Relaxed surfaces of Pd4Te (Fdd2)

Miller indices refer to the conventional cell with roughly a = 9.8 Å, b = 13.4 Å, c = 5.2 Å. A slab's termination, or an adsorbate's site, needn't be the most stable one. Unless it was free, the lattice is the bulk crystal's, which may come from another functional.

A (100) slab (16 Pd and 4 Te atoms), relaxed in RPBE with the first 10 atoms held:
20
Lattice="5.2355 0 0 -2.6178 6.7282 0 0 0 22.775" pbc="T T F"
Pd 1.237 4.773 9.612
Pd -1.31 6.025 9.619
Te 3.477 3.364 10.152
Pd 3.925 0.703 10.684
Pd 1.237 1.955 10.691
Pd -0.001 4.067 12.091
Pd 2.546 5.32 12.084
Te 2.168 0 12.623
Pd -0.072 1.409 13.163
Pd 2.617 2.661 13.156
Pd 0.048 5.25 7.218
Pd 2.826 3.964 7.524
Te 2.354 6.663 7.569
Pd 2.656 1.247 8.139
Pd 0.063 2.555 8.217
Pd -1.271 4.611 14.636
Pd 1.372 5.919 14.559
Te 1.045 3.299 15.206
Pd 1.517 0.6 15.251
Pd 3.975 1.886 15.557

A (100) slab (16 Pd and 4 Te atoms), relaxed in RPBE with the first 12 atoms held:
20
Lattice="5.2355 0 0 -2.6178 6.7282 0 0 0 22.775" pbc="T T F"
Pd 0.048 5.25 5.968
Pd 2.826 3.964 6.274
Te 2.354 6.663 6.319
Pd 2.656 1.247 6.889
Pd 0.063 2.555 6.967
Pd 1.237 4.773 8.362
Pd -1.31 6.025 8.369
Te 3.477 3.364 8.902
Pd 3.925 0.703 9.434
Pd 1.237 1.955 9.441
Pd -0.001 4.067 10.841
Pd 2.546 5.32 10.834
Te 2.183 0.048 11.422
Pd 4.593 1.459 11.906
Pd 1.937 2.686 12.248
Pd -1.341 4.254 13.284
Pd 1.184 5.534 13.282
Pd 1.046 0.279 13.812
Pd 3.524 1.591 14.404
Te 0.64 2.935 14.508

A (100) slab with OH added as an adsorbate (1 H, 1 O, 16 Pd and 4 Te atoms), relaxed in RPBE with the first 12 atoms held:
22
Lattice="5.2355 0 0 -2.6178 6.7282 0 0 0 22.775" pbc="T T F"
Pd 0.048 5.25 5.968
Pd 2.826 3.964 6.274
Te 2.354 6.663 6.319
Pd 2.656 1.247 6.889
Pd 0.063 2.555 6.967
Pd 1.237 4.773 8.362
Pd -1.31 6.025 8.369
Te 3.477 3.364 8.902
Pd 3.925 0.703 9.434
Pd 1.237 1.955 9.441
Pd -0.001 4.067 10.841
Pd 2.546 5.32 10.834
Te -0.5 6.727 11.359
Pd 2.655 2.648 11.846
Pd -0.096 1.4 11.925
Pd 1.235 6.009 13.242
Pd -1.493 4.709 13.372
Te 0.782 3.372 13.646
Pd 1.436 0.705 14.098
Pd 3.996 1.87 14.442
O 2.61 0.994 15.857
H 2.961 0.143 16.174

A (100) slab with OH added as an adsorbate (1 H, 1 O, 16 Pd and 4 Te atoms), relaxed in RPBE with the first 12 atoms held:
22
Lattice="5.2355 0 0 -2.6178 6.7282 0 0 0 22.775" pbc="T T F"
Pd 0.048 5.25 5.968
Pd 2.826 3.964 6.274
Te 2.354 6.663 6.319
Pd 2.656 1.247 6.889
Pd 0.063 2.555 6.967
Pd 1.237 4.773 8.362
Pd -1.31 6.025 8.369
Te 3.477 3.364 8.902
Pd 3.925 0.703 9.434
Pd 1.237 1.955 9.441
Pd -0.001 4.067 10.841
Pd 2.546 5.32 10.834
Te 2.121 0 11.334
Pd -0.084 1.39 11.932
Pd 2.668 2.647 11.857
Pd 1.206 6.041 13.24
Pd -1.511 4.751 13.37
Te 0.761 3.393 13.615
Pd 1.419 0.75 14.137
Pd 3.975 1.922 14.445
O 2.68 0.88 15.855
H 2.257 1.522 16.454

A (100) slab (16 Pd and 4 Te atoms), relaxed in RPBE with the first 12 atoms held:
20
Lattice="5.2355 0 0 -2.6178 6.7282 0 0 0 22.775" pbc="T T F"
Pd 0.048 5.25 5.968
Pd 2.826 3.964 6.274
Te 2.354 6.663 6.319
Pd 2.656 1.247 6.889
Pd 0.063 2.555 6.967
Pd 1.237 4.773 8.362
Pd -1.31 6.025 8.369
Te 3.477 3.364 8.902
Pd 3.925 0.703 9.434
Pd 1.237 1.955 9.441
Pd -0.001 4.067 10.841
Pd 2.546 5.32 10.834
Te 2.191 0.039 11.414
Pd 4.551 1.463 11.913
Pd 1.89 2.661 12.272
Pd -1.351 4.182 13.279
Pd 1.148 5.478 13.266
Pd 0.994 0.207 13.774
Pd 3.471 1.513 14.412
Te 0.593 2.846 14.537
